Relaxed structures from a DFT study of one N2 molecule in amorphous Al2O3

They can include metastable forms, forms that only their symmetry keeps from distorting, and reference structures, such as a clean host or a free molecule. Many lattices were held, and may come from another functional. Learned potentials proposed many of the starting structures, and made any amorphous part.

A cell of the film with one added N2 (44 Al, 2 N and 66 O atoms), relaxed in r2SCAN+rVV10:
112
Lattice="10.4533 0.2593 -0.0187 0.2616 10.7563 0.1645 -0.0175 0.165 10.5289" pbc="T T T"
O 3.693 7.733 0.119
N 4.886 10.415 0.253
Al 1.931 8.16 0.351
O 1.705 9.924 0.386
O 0.394 1.454 0.497
O 4.846 4.012 0.503
Al 0.272 5.629 0.72
O 6.367 7.196 0.725
Al 2.047 0.785 1.017
O 0.553 3.965 1.007
Al 7.405 5.777 0.96
Al 8.398 9.584 1.167
O 1.488 6.744 1.356
Al 6.919 1.829 1.495
O 2.797 2.496 1.514
O 9.092 6.191 1.45
Al 4.776 7.426 1.527
O 9.496 10.926 1.478
O 7.091 10.802 1.946
O 8.345 2.773 2.151
Al 9.702 1.6 2.25
Al 1.503 3.326 2.327
Al 5.019 4.334 2.293
O 4.08 6.029 2.347
O 6.742 4.933 2.36
O 5.64 2.49 2.511
O 4.831 8.835 2.618
O 8.592 8.6 2.692
O 2.22 10.835 2.815
Al 9.319 6.974 3.037
O 0.551 2.136 3.14
Al 2.336 6.324 3.13
Al 5.968 10.129 3.104
Al 7.923 4.048 3.41
O 1.926 4.574 3.401
O 4.406 0.333 3.522
Al 3.386 9.717 3.604
O 0.468 6.737 3.693
O 2.477 8.14 3.659
O 9.184 0.719 3.752
Al 4.646 2.082 4.014
O 4.59 4.039 4.031
Al 8.708 9.902 3.97
O 8.595 5.707 4.053
Al 1.609 1.052 4.264
O 2.883 2.274 4.493
O 7.032 10.044 4.494
Al 0.968 8.077 4.685
O 8.223 3.059 4.847
Al 2.703 3.995 5.005
O 9.836 9.05 5.048
O 3.099 5.787 5.095
O 2.662 10.267 5.209
Al 9.105 1.525 5.369
Al 4.933 5.206 5.416
O 5.626 1.806 5.53
O 0.433 1.408 5.607
O 6.672 4.942 5.604
Al 7.987 6.128 5.673
O 5.012 6.969 5.981
O 7.651 7.773 5.99
Al 6.597 10.972 6.141
O 1.553 7.65 6.248
O 8.456 10.917 6.294
Al 3.223 6.991 6.397
O 5.267 9.765 6.37
Al 7.771 3.761 6.481
O 4.174 3.91 6.505
O 1.645 3.842 6.588
Al 8.788 9.117 6.607
Al 3.565 10.236 6.762
Al 0.423 2.586 6.911
Al 6.025 8.193 6.851
O 9.068 2.575 7.052
O 8.694 5.278 7.07
O 3.592 1.161 7.293
Al 5.052 2.299 7.261
O 3.39 8.498 7.522
Al 1.433 8.711 7.684
O 6.259 0.945 7.792
O 10.077 8.868 7.752
O 7.372 9.234 7.817
O 1.949 10.367 7.843
Al 2.977 4.283 7.893
O 6.85 3.398 7.961
O 3.274 6.029 7.983
Al 2.296 1.012 8.481
O 0.88 2.025 8.485
O 5.562 7.579 8.554
Al 8.269 2.442 8.829
O 4.484 3.219 8.822
Al 7.585 10.652 8.85
Al 8.769 5.446 8.903
Al 3.822 7.441 8.918
O 8.848 0.746 9.136
O 8.319 7.215 9.148
O 9.366 3.761 9.341
O 1.472 7.893 9.251
Al 9.991 7.93 9.259
O 2.16 3.956 9.494
O 10.359 6.161 9.535
Al 6.031 3.791 9.65
Al 6.883 8.064 9.578
N 4.829 10.131 9.765
Al 0.563 3.138 9.954
O 7.239 5.096 9.963
O 2.935 1.397 10.051
O 6.963 2.359 10.282
O 7.319 9.629 10.281
Al 3.474 3.118 10.412
Al 10.422 10.923 10.521
O 9.838 9.109 10.604

A cell of the film with one added N2 (44 Al, 2 N and 66 O atoms), relaxed in r2SCAN+rVV10:
112
Lattice="10.4533 0.2593 -0.0187 0.2616 10.7563 0.1645 -0.0175 0.165 10.5289" pbc="T T T"
Al 1.929 8.183 0.333
O 1.639 9.921 0.374
O 0.429 1.451 0.496
O 4.869 3.966 0.481
Al 0.272 5.639 0.722
O 6.364 7.19 0.744
Al 2.071 0.737 0.999
O 0.585 3.98 1.002
Al 7.414 5.774 0.953
Al 8.332 9.648 1.155
O 9.164 0.252 1.26
O 1.485 6.773 1.337
Al 4.74 7.484 1.45
Al 6.943 1.85 1.492
O 2.794 2.448 1.481
O 9.095 6.202 1.46
O 7.049 10.838 1.935
Al 9.72 1.613 2.244
O 8.365 2.788 2.16
O 4.052 6.047 2.241
Al 1.534 3.321 2.317
Al 5.032 4.317 2.264
O 6.766 4.893 2.335
O 5.635 2.481 2.495
O 4.721 8.963 2.461
O 8.661 8.664 2.662
O 2.169 10.832 2.808
Al 9.33 7.015 3.032
O 0.552 2.165 3.146
Al 2.332 6.336 3.089
Al 5.918 10.174 3.065
Al 7.964 4.061 3.415
O 1.961 4.583 3.383
O 4.364 0.348 3.532
N 6.399 7.499 3.64
Al 3.347 9.732 3.575
O 9.213 0.714 3.74
O 0.485 6.741 3.674
O 2.495 8.13 3.669
Al 4.637 2.096 3.997
O 4.603 4.044 4.013
N 5.755 6.654 3.974
Al 8.702 9.914 3.988
O 8.613 5.736 4.065
Al 1.601 1.061 4.255
O 2.875 2.286 4.478
O 7.001 10.065 4.452
Al 0.973 8.069 4.693
O 8.256 3.067 4.854
Al 2.724 4.006 5.006
O 3.138 5.794 5.099
O 9.819 9.022 5.053
O 2.636 10.256 5.193
Al 9.123 1.525 5.362
Al 4.973 5.213 5.413
O 5.611 1.805 5.501
O 0.449 1.384 5.612
O 6.715 4.934 5.652
Al 8.034 6.131 5.713
O 7.644 7.769 6.049
Al 6.576 10.969 6.108
O 5.005 6.911 6.191
O 8.438 10.913 6.242
O 1.54 7.617 6.258
Al 3.203 6.948 6.443
O 5.258 9.738 6.36
Al 7.825 3.758 6.498
O 4.19 3.906 6.497
O 1.672 3.812 6.61
Al 8.773 9.134 6.627
Al 3.542 10.218 6.738
Al 0.482 2.526 6.945
Al 6.029 8.2 6.929
O 9.117 2.562 7.06
O 8.749 5.28 7.091
Al 5.022 2.273 7.222
O 3.572 1.137 7.274
O 3.363 8.485 7.529
O 6.21 0.946 7.749
Al 1.412 8.697 7.686
O 10.064 8.861 7.746
O 1.945 10.348 7.839
Al 3.006 4.248 7.911
O 7.375 9.263 7.855
O 6.915 3.397 7.976
O 3.237 6.006 8.044
Al 2.357 0.93 8.541
O 0.936 1.959 8.529
O 5.544 7.65 8.623
Al 8.308 2.451 8.831
O 4.517 3.18 8.798
Al 8.779 5.447 8.917
Al 3.818 7.447 8.914
Al 7.482 10.695 8.892
O 8.803 0.738 9.107
O 8.288 7.222 9.179
O 9.411 3.759 9.346
O 1.416 7.905 9.264
Al 9.955 7.951 9.267
O 2.216 3.856 9.51
O 10.347 6.178 9.543
Al 6.061 3.77 9.629
Al 6.871 8.102 9.628
Al 0.596 3.125 9.97
O 7.257 5.083 9.964
O 3.136 1.197 10.095
O 6.993 2.352 10.276
O 7.13 9.703 10.323
Al 3.542 3.009 10.406
Al 10.374 10.943 10.495
O 3.666 8.007 10.595
O 9.716 9.162 10.566

A cell of the film with one added N2 (44 Al, 2 N and 66 O atoms), relaxed in r2SCAN+rVV10:
112
Lattice="10.4533 0.2593 -0.0187 0.2616 10.7563 0.1645 -0.0175 0.165 10.5289" pbc="T T T"
Al 1.964 8.19 0.226
O 1.582 9.918 0.237
O 0.424 1.429 0.46
O 4.921 3.825 0.583
Al 0.3 5.65 0.746
O 6.383 7.197 0.677
Al 2.058 0.672 0.958
O 0.641 3.982 0.974
Al 7.412 5.795 0.971
Al 8.291 9.604 1.176
O 1.532 6.82 1.288
Al 6.932 1.614 1.437
Al 4.8 7.571 1.367
O 9.376 10.988 1.353
O 2.835 2.351 1.455
O 9.105 6.198 1.525
O 8.31 2.669 1.954
Al 9.71 1.578 2.149
O 7.118 10.72 2.144
Al 4.953 4.589 2.224
O 4.081 6.163 2.195
Al 1.607 3.283 2.265
O 6.751 4.958 2.416
O 4.805 8.918 2.508
O 5.945 2.395 2.721
O 8.588 8.704 2.7
O 2.164 10.674 2.727
O 0.597 2.075 3.016
Al 9.341 7.149 2.971
Al 2.346 6.437 3.067
Al 7.334 3.447 3.237
O 2.035 4.626 3.249
Al 5.905 10.116 3.192
O 4.326 0.373 3.435
O 0.567 6.949 3.536
Al 3.357 9.666 3.59
O 9.126 0.755 3.692
N 9.569 4.481 3.809
O 4.65 4.071 3.933
Al 4.603 2.083 3.965
O 2.895 7.973 3.976
Al 8.587 9.963 4.024
Al 1.595 0.998 4.155
O 2.826 2.315 4.368
N 10.385 4.456 4.563
O 6.925 10.049 4.615
O 8.939 6.739 4.653
O 7.918 2.964 4.835
Al 2.686 3.991 4.984
O 3.08 5.699 5.103
Al 10.479 7.709 5.107
O 2.654 10.323 5.143
Al 9.075 1.579 5.299
O 9.584 9.191 5.255
Al 4.895 5.251 5.414
O 0.437 1.362 5.5
O 5.451 1.8 5.5
O 6.681 5.109 5.603
Al 3.099 7.34 5.693
O 4.947 7.051 5.77
Al 7.821 6.424 5.938
Al 6.243 0.307 6.064
O 8.084 0.39 6.185
O 1.327 7.425 6.223
Al 7.764 3.888 6.429
O 7.415 8.01 6.399
O 5.147 9.878 6.422
O 4.222 3.906 6.469
O 1.758 3.793 6.619
Al 3.426 10.292 6.71
Al 0.626 2.488 6.831
O 9.266 2.799 6.822
Al 5.712 8.261 6.802
Al 8.614 9.392 6.857
O 8.615 5.4 7.146
O 3.336 1.235 7.233
Al 4.831 2.267 7.176
O 3.274 8.408 7.223
Al 1.364 8.592 7.591
O 5.976 1.025 7.774
O 10.017 8.837 7.751
O 1.918 10.252 7.841
Al 3.062 4.288 7.928
O 7.127 3.336 8.018
O 3.433 5.911 8.232
O 7.429 9.601 8.179
O 0.803 1.887 8.475
Al 8.684 2.494 8.489
O 5.468 7.837 8.514
Al 2.237 0.868 8.569
O 4.567 3.19 8.79
Al 3.747 7.468 8.783
Al 8.718 5.455 8.964
Al 6.956 0.336 9.057
O 8.777 0.857 9.087
O 8.196 7.221 9.203
O 1.46 7.846 9.179
O 9.485 3.807 9.306
Al 9.877 7.942 9.264
O 2.24 3.724 9.472
Al 6.87 8.334 9.461
Al 6.14 3.599 9.635
O 10.284 6.212 9.594
Al 0.623 3.112 9.96
O 3.129 1.129 10.053
O 7.295 4.936 10.074
O 6.631 1.935 10.251
Al 3.59 2.931 10.38
Al 10.31 10.933 10.425
O 3.697 8.102 10.515
O 9.644 9.152 10.543
O 6.977 9.803 10.49

A cell of the film with one added N2 (44 Al, 2 N and 66 O atoms), relaxed in r2SCAN+rVV10:
112
Lattice="10.4533 0.2593 -0.0187 0.2616 10.7563 0.1645 -0.0175 0.165 10.5289" pbc="T T T"
Al 2.012 8.152 0.233
O 1.634 9.878 0.326
O 0.474 1.384 0.549
O 4.936 3.814 0.604
O 6.425 7.153 0.694
Al 0.374 5.601 0.759
Al 2.111 0.641 1.036
O 0.663 3.93 1.007
Al 7.5 5.753 0.998
O 9.04 0.323 1.127
Al 8.341 9.585 1.135
O 1.631 6.751 1.273
Al 4.802 7.57 1.328
Al 7.178 1.589 1.363
O 2.85 2.36 1.534
O 9.184 6.169 1.553
O 7.037 10.681 1.897
O 8.46 2.696 2
Al 9.815 1.565 2.189
Al 5.015 4.574 2.232
O 4.14 6.151 2.211
Al 1.6 3.291 2.346
O 4.701 9.033 2.328
O 6.812 4.841 2.36
O 6.091 2.262 2.723
O 8.743 8.733 2.666
O 2.149 10.69 2.82
Al 9.448 7.131 2.995
Al 5.883 10.187 3.043
O 0.612 2.116 3.149
Al 2.422 6.426 3.109
Al 7.404 3.376 3.252
O 1.956 4.637 3.364
N 7.016 7.067 3.437
O 4.335 0.373 3.486
O 0.702 7.076 3.479
Al 3.367 9.666 3.646
O 9.222 0.691 3.689
N 6.078 7.524 3.832
O 4.774 4.017 3.918
Al 4.673 2.087 3.984
Al 8.682 9.914 4.043
O 3.064 7.939 4.069
Al 1.636 1.015 4.255
O 2.888 2.318 4.439
O 6.96 10.061 4.44
O 9.276 6.421 4.662
O 8.171 3.008 4.803
Al 2.61 3.966 5.062
O 3.179 5.634 5.125
Al 0.197 7.314 5.125
O 9.668 9.01 5.188
O 2.699 10.318 5.216
Al 9.136 1.522 5.319
O 5.574 1.795 5.513
Al 4.966 5.141 5.487
O 0.461 1.343 5.601
O 6.776 5.009 5.566
Al 3.227 7.265 5.785
Al 8.023 6.236 5.866
O 5.019 6.906 6.001
Al 6.563 10.986 6.107
O 7.55 7.836 6.192
O 8.405 10.955 6.218
O 1.442 7.362 6.274
Al 7.838 3.787 6.449
O 5.25 9.767 6.379
O 4.225 3.822 6.523
O 1.666 3.748 6.652
Al 8.698 9.205 6.738
Al 3.536 10.229 6.755
Al 5.935 8.191 6.866
Al 0.508 2.436 6.974
O 9.145 2.588 6.994
Al 5.002 2.242 7.247
O 8.724 5.275 7.162
O 3.537 1.132 7.321
O 3.339 8.384 7.293
Al 1.429 8.581 7.61
O 6.194 0.952 7.742
O 10.066 8.793 7.733
O 2 10.232 7.885
O 6.958 3.403 7.957
Al 3.047 4.208 7.959
O 7.386 9.326 7.967
O 3.389 5.844 8.242
O 5.556 7.66 8.535
Al 2.354 0.838 8.606
O 0.9 1.825 8.564
Al 8.361 2.424 8.738
Al 3.83 7.378 8.759
O 4.578 3.112 8.862
O 8.836 0.708 9.021
Al 8.803 5.39 8.972
Al 7.427 10.766 8.98
O 8.31 7.169 9.191
O 1.434 7.84 9.206
O 9.455 3.696 9.344
Al 9.979 7.9 9.271
O 2.247 3.69 9.52
Al 6.909 8.126 9.518
O 10.359 6.135 9.604
Al 6.113 3.696 9.659
Al 0.621 3.048 10
O 7.32 4.988 10.049
O 3.178 1.102 10.138
O 7.009 2.194 10.183
O 7.115 9.677 10.342
Al 3.589 2.908 10.443
Al 10.369 10.91 10.438
O 3.736 8.039 10.454
O 9.721 9.133 10.557

A cell of the film (44 Al and 66 O atoms), relaxed in r2SCAN+rVV10:
110
Lattice="10.4533 0.2593 -0.0187 0.2616 10.7563 0.1645 -0.0175 0.165 10.5289" pbc="T T T"
Al 2.001 8.168 0.237
O 1.623 9.898 0.282
O 0.45 1.41 0.493
O 4.958 3.806 0.604
Al 0.339 5.629 0.747
O 6.41 7.178 0.685
Al 2.088 0.674 0.988
O 0.664 3.963 0.975
Al 7.454 5.784 0.975
Al 8.323 9.568 1.188
O 1.579 6.787 1.289
Al 7 1.593 1.435
Al 4.822 7.555 1.375
O 9.391 10.973 1.363
O 2.827 2.381 1.485
O 9.149 6.153 1.543
O 8.369 2.668 1.943
O 7.131 10.692 2.117
Al 9.75 1.56 2.167
Al 4.997 4.585 2.233
O 4.1 6.144 2.21
Al 1.578 3.295 2.313
O 6.794 4.95 2.422
O 4.814 8.921 2.496
O 6.023 2.365 2.748
O 8.6 8.647 2.714
O 2.185 10.699 2.766
Al 9.397 7.098 2.989
O 0.579 2.102 3.089
Al 2.366 6.43 3.099
Al 7.398 3.441 3.224
Al 5.928 10.109 3.185
O 1.93 4.633 3.338
O 4.363 0.373 3.455
O 0.619 7.017 3.52
Al 3.381 9.668 3.614
O 9.159 0.712 3.694
O 4.681 4.054 3.924
Al 4.647 2.088 3.982
O 2.948 7.969 4.004
Al 8.624 9.916 4.037
Al 1.63 1.006 4.188
O 2.865 2.315 4.392
O 9.079 6.522 4.649
O 6.953 10.023 4.602
O 8.152 3.08 4.773
Al 2.655 3.992 4.99
O 3.127 5.687 5.095
Al 10.535 7.621 5.125
O 9.602 9.087 5.243
O 2.696 10.324 5.171
Al 9.136 1.577 5.282
Al 4.925 5.218 5.426
O 0.478 1.332 5.538
O 5.54 1.818 5.508
O 6.71 5.062 5.617
Al 3.151 7.323 5.715
O 4.989 7.022 5.793
Al 7.891 6.355 5.911
Al 6.292 0.289 6.056
O 8.135 0.355 6.146
O 1.376 7.396 6.249
O 7.483 7.95 6.348
Al 7.842 3.868 6.425
O 5.199 9.854 6.426
O 4.216 3.881 6.481
O 1.707 3.808 6.59
Al 3.48 10.275 6.731
Al 5.792 8.236 6.795
Al 8.659 9.35 6.837
Al 0.624 2.466 6.864
O 9.27 2.73 6.867
Al 4.894 2.267 7.197
O 8.667 5.369 7.159
O 3.313 8.399 7.241
O 3.408 1.217 7.254
Al 1.406 8.586 7.603
O 6.042 1.007 7.774
O 10.056 8.836 7.758
Al 3.065 4.278 7.924
O 1.976 10.241 7.874
O 7.13 3.339 8.005
O 7.445 9.552 8.137
O 3.439 5.902 8.218
O 0.864 1.877 8.5
Al 8.653 2.466 8.531
O 5.521 7.789 8.503
Al 2.3 0.864 8.587
O 4.596 3.176 8.811
Al 3.801 7.447 8.777
Al 8.757 5.431 8.971
O 8.821 0.812 9.084
O 8.245 7.203 9.211
O 1.468 7.841 9.196
Al 7.274 11.04 9.203
O 9.501 3.77 9.321
Al 9.93 7.925 9.269
O 2.263 3.724 9.475
Al 6.907 8.294 9.461
Al 6.167 3.592 9.643
O 10.323 6.185 9.595
Al 0.646 3.09 9.974
O 3.163 1.135 10.09
O 7.323 4.928 10.078
O 6.716 1.94 10.242
Al 3.605 2.941 10.406
Al 10.348 10.905 10.447
O 3.734 8.075 10.506
O 7.031 9.768 10.469
O 9.685 9.124 10.563

A cell of the film with one added N2 (44 Al, 2 N and 66 O atoms), relaxed in r2SCAN+rVV10:
112
Lattice="10.6139 0.2019 -0.0812 0.2051 10.4397 0.0817 -0.0817 0.0798 10.5084" pbc="T T T"
Al 2.463 0.065 -0.013
O 9.006 1.128 0.12
O 5.681 1.917 0.205
O 2.79 5.987 0.183
Al 6.549 8.225 0.219
O 0.446 4.674 0.383
O 4.849 7.874 0.413
Al 10.617 1.823 0.597
Al 4.877 3.44 0.568
O 6.724 9.977 0.729
O 0.959 10.423 0.692
O 8.475 5.168 0.781
Al 1.117 6.32 0.755
Al 8.936 7.175 0.788
O 5.472 5.142 0.893
O 1.7 2.306 0.966
Al 5.037 0.529 1.103
Al 4.194 6.441 1.143
Al 0.391 8.83 1.063
Al 8.364 10.476 1.226
O 9.295 8.996 1.35
O 3.376 0.081 1.565
O 9.783 2.957 1.69
O 7.304 7.351 1.722
O 1.656 7.839 1.724
Al 7.004 5.132 1.823
O 10.251 6.539 1.87
Al 10.274 4.719 2.045
O 4.131 3.265 2.226
O 6.865 3.371 2.44
Al 2.395 2.893 2.469
O 8.125 0.908 2.646
O 5.274 0.905 2.903
Al 8.502 2.736 2.888
O 3.795 6.625 2.877
O 1.226 4.113 2.962
N 0.466 9.975 3.23
Al 3.584 0.176 3.344
Al 5.447 2.648 3.273
Al 2.321 7.617 3.269
N 0.179 0.589 3.501
O 9.238 4.419 3.533
O 6.892 5.7 3.524
Al 7.256 7.508 3.516
O 2.607 1.637 3.733
O 2.873 9.168 3.939
O 5.644 8.055 4.065
O 1.528 6.395 4.232
O 7.779 9.156 4.279
Al 7.951 0.509 4.366
Al 4.479 6.824 4.509
O 8.348 2.235 4.599
Al 8.223 5.278 4.645
Al 1.16 4.609 4.685
O 8.588 6.967 4.77
O 5.33 2.789 5.052
O 2.697 3.891 5.144
O 4.666 10.313 5.227
Al 2.05 2.074 5.412
Al 6.147 9.169 5.384
O 0.431 2.851 5.453
O 5.001 5.532 5.507
Al 9.136 8.472 5.472
O 9.458 10.4 5.595
O 3.217 7.543 5.75
O 0.324 8.323 5.654
O 1.667 0.266 5.82
O 6.774 0.38 5.847
Al 3.212 9.39 5.85
Al 9.374 2.871 5.864
Al 1.439 6.974 5.93
Al 4.199 3.946 6.014
Al 5.169 1.32 6.088
O 0.469 5.419 6.133
O 8.376 4.371 6.179
Al 0.432 9.949 6.427
O 3.427 2 6.569
O 5.894 7.957 6.64
O 8.367 8.724 7.088
O 9.134 1.799 7.233
Al 5.14 6.283 7.191
Al 8.472 10.572 7.195
O 4.36 4.628 7.636
O 3.582 9.638 7.59
O 5.25 1.246 7.844
O 1.271 7.072 7.792
Al 8.001 4.836 7.854
Al 0.489 5.467 7.864
O 6.821 6.083 7.874
O 10.706 9.912 8.01
Al 3.483 0.929 8.09
Al 7.16 7.872 8.096
O 1.706 4.462 8.546
O 9.54 5.463 8.51
O 4.091 6.881 8.538
O 7.603 0.556 8.678
Al 0.969 8.427 8.873
Al 8.764 1.949 9.001
Al 3.304 5.247 9.014
O 6.004 8.969 8.982
O 7.997 3.573 9.087
Al 4.11 8.616 9.144
Al 5.937 0.409 9.23
O 2.179 1.432 9.152
O 10.407 2.857 9.546
Al 1.747 3.1 9.767
O 7.876 7.651 9.822
O 2.399 8.966 9.752
O 4.394 10.513 9.897
O 3.481 3.724 10.003
Al 9.438 4.406 10.007
O 0.103 7.64 10.234

A cell of the film with one added N2 (44 Al, 2 N and 66 O atoms), relaxed in r2SCAN+rVV10:
112
Lattice="10.6139 0.2019 -0.0812 0.2051 10.4397 0.0817 -0.0817 0.0798 10.5084" pbc="T T T"
Al 2.678 0.411 0.01
O 9.343 0.878 0.031
O 2.83 6.112 0.126
O 5.527 1.684 0.298
Al 6.626 8.211 0.25
O 0.613 4.61 0.379
O 4.909 7.873 0.405
Al 4.955 3.396 0.6
O 8.582 5.178 0.738
Al 1.157 6.345 0.705
Al 9.086 7.194 0.712
Al 0.112 1.559 0.859
O 1.892 2.138 0.944
O 6.835 9.923 0.888
O 5.484 5.147 0.97
Al 0.586 8.978 0.973
Al 4.224 6.458 1.151
Al 8.565 10.394 1.233
O 9.472 8.924 1.312
O 3.545 0.124 1.636
Al 5.302 0.485 1.612
O 9.837 3.008 1.627
O 7.381 7.287 1.706
O 1.708 7.838 1.679
O 0.743 0.077 1.806
Al 7.094 5.197 1.771
O 10.352 6.503 1.826
Al 10.362 4.735 2.026
O 4.275 3.114 2.306
O 6.982 3.4 2.316
Al 2.507 2.92 2.489
O 8.478 0.912 2.59
Al 8.592 2.741 2.848
O 1.307 4.111 2.9
O 3.725 6.573 2.873
Al 2.423 10.496 2.908
O 5.949 0.979 3.191
Al 2.203 7.491 3.263
Al 5.674 2.728 3.388
O 6.962 5.648 3.512
Al 7.243 7.479 3.504
O 2.33 1.594 3.643
O 9.381 4.434 3.561
O 2.524 9.109 3.928
O 5.621 7.976 4.065
Al 7.703 0.564 4.197
O 1.382 6.326 4.223
O 7.686 9.163 4.201
O 8.162 2.316 4.536
Al 4.435 6.781 4.485
Al 8.306 5.3 4.633
Al 1.071 4.553 4.675
O 8.593 7.003 4.739
O 5.306 2.81 5.122
O 2.65 3.824 5.053
Al 1.985 2.041 5.36
O 0.36 2.826 5.377
Al 9.067 8.566 5.374
Al 6.082 9.135 5.389
O 4.624 10.178 5.39
O 9.355 10.462 5.445
O 5.01 5.499 5.466
O 3.161 7.507 5.649
O 0.252 8.342 5.606
O 1.588 0.273 5.784
O 6.733 0.38 5.846
Al 9.294 2.842 5.79
Al 3.104 9.366 5.764
Al 1.363 6.99 5.902
Al 5.103 1.248 6.047
Al 4.126 3.947 5.961
O 8.439 4.402 6.175
O 0.511 5.399 6.195
Al 0.303 9.998 6.297
O 3.368 1.944 6.51
O 5.868 7.92 6.677
O 8.308 8.752 7.018
O 9.13 1.8 7.178
Al 5.147 6.267 7.151
Al 8.39 10.61 7.158
O 4.122 4.743 7.533
O 3.265 9.467 7.639
O 5.132 1.054 7.821
O 1.25 7.22 7.783
Al 8.119 4.837 7.869
Al 0.522 5.584 7.911
O 6.848 6.028 7.87
O 10.496 9.991 7.884
Al 3.366 0.802 7.979
N 5.951 3.359 8.137
Al 7.198 7.847 8.079
O 1.709 4.557 8.592
O 9.599 5.518 8.569
O 4.163 6.9 8.553
O 7.557 0.67 8.707
Al 0.801 8.597 8.84
Al 8.965 1.865 8.982
Al 3.285 5.324 9.043
Al 4.3 8.61 9.04
O 6.098 8.996 9.002
O 2.318 1.608 9.105
O 8.263 3.528 9.092
N 5.837 3.57 9.223
Al 5.863 0.434 9.314
O 10.561 2.785 9.623
Al 1.754 3.2 9.796
O 7.923 7.652 9.801
O 4.239 10.302 9.756
Al 9.576 4.366 10.024
O 3.485 3.834 10.125
O 1.597 9.626 10.122
O 0.105 7.572 10.168

A cell of the film with one added N2 (44 Al, 2 N and 66 O atoms), relaxed in r2SCAN+rVV10:
112
Lattice="10.6139 0.2019 -0.0812 0.2051 10.4397 0.0817 -0.0817 0.0798 10.5084" pbc="T T T"
O 9.283 0.946 0.099
O 5.536 1.558 0.208
O 6.395 4.185 0.317
O 0.648 4.581 0.31
Al 6.553 8.221 0.281
O 4.735 8.207 0.408
Al 4.981 3.196 0.465
N 5.611 5.906 0.46
Al 1.067 6.324 0.566
Al 9.05 7.288 0.783
Al 0.128 1.584 0.85
O 1.934 2.167 0.918
O 8.806 5.07 0.872
Al 0.622 9.017 0.887
O 6.868 9.902 0.937
N 4.76 5.702 1.201
Al 3.535 7.249 1.227
O 9.561 8.964 1.328
Al 8.569 10.373 1.282
O 3.548 0.136 1.599
Al 5.322 0.425 1.602
O 1.824 7.914 1.627
O 0.789 0.104 1.719
Al 7.299 4.736 1.715
O 7.437 7.449 1.726
O 9.994 2.945 1.826
O 10.432 6.564 1.775
Al 10.418 4.755 2.014
O 4.389 3.072 2.237
Al 2.587 2.987 2.438
O 7.18 3.179 2.54
O 8.562 0.774 2.699
Al 2.22 0.148 2.791
O 1.424 4.204 2.838
Al 8.77 2.534 2.983
O 3.508 6.828 2.973
O 5.95 0.904 3.198
O 7.082 5.544 3.336
Al 5.711 2.65 3.405
Al 1.959 7.602 3.368
Al 7.205 7.408 3.485
O 2.364 1.675 3.618
O 9.647 4.551 3.693
O 2.371 9.229 3.922
O 5.597 7.89 4.082
O 1.189 6.359 4.231
Al 7.699 0.495 4.264
O 7.636 9.114 4.251
Al 4.289 6.835 4.526
O 8.257 2.235 4.633
Al 0.931 4.551 4.631
Al 8.345 5.258 4.611
O 8.489 6.963 4.79
O 5.303 2.817 5.114
O 2.576 3.897 5.129
Al 1.97 2.092 5.347
O 0.337 2.797 5.396
Al 9.009 8.52 5.416
Al 6.051 9.098 5.378
O 4.604 10.175 5.358
O 4.88 5.53 5.479
O 9.309 10.415 5.492
O 3.02 7.582 5.624
O 0.2 8.342 5.601
Al 3.042 9.432 5.738
O 1.542 0.328 5.775
O 6.711 0.348 5.878
Al 9.31 2.83 5.889
Al 1.275 6.975 5.92
Al 5.109 1.251 6.031
Al 4.094 3.924 6.019
O 8.396 4.371 6.177
O 0.444 5.379 6.21
Al 0.278 10.005 6.281
O 3.365 1.968 6.468
O 5.846 7.922 6.695
O 8.311 8.72 7.071
O 9.141 1.767 7.241
Al 5.206 6.224 7.162
Al 8.405 10.572 7.191
O 4.37 4.617 7.65
O 3.243 9.527 7.587
O 5.153 1.21 7.803
O 1.221 7.202 7.773
Al 8.068 4.812 7.869
Al 0.525 5.553 7.91
O 6.872 6.049 7.871
O 10.495 9.986 7.871
Al 3.375 0.885 7.966
Al 7.189 7.848 8.118
O 1.782 4.566 8.538
O 4.179 6.921 8.509
O 9.59 5.481 8.558
O 7.557 0.616 8.725
Al 0.822 8.604 8.79
Al 4.275 8.675 8.94
Al 8.879 1.863 9.021
Al 3.363 5.334 9.027
O 6.077 9.013 9.01
O 2.289 1.688 9.073
O 8.174 3.514 9.062
Al 5.846 0.479 9.254
O 10.516 2.795 9.649
O 4.2 10.395 9.627
Al 1.755 3.266 9.805
O 7.889 7.641 9.844
Al 9.559 4.35 9.973
O 0.088 7.646 10.134
O 1.645 9.636 10.059
O 3.503 3.908 10.176
Al 2.598 0.546 10.472
O 2.628 6.381 10.463
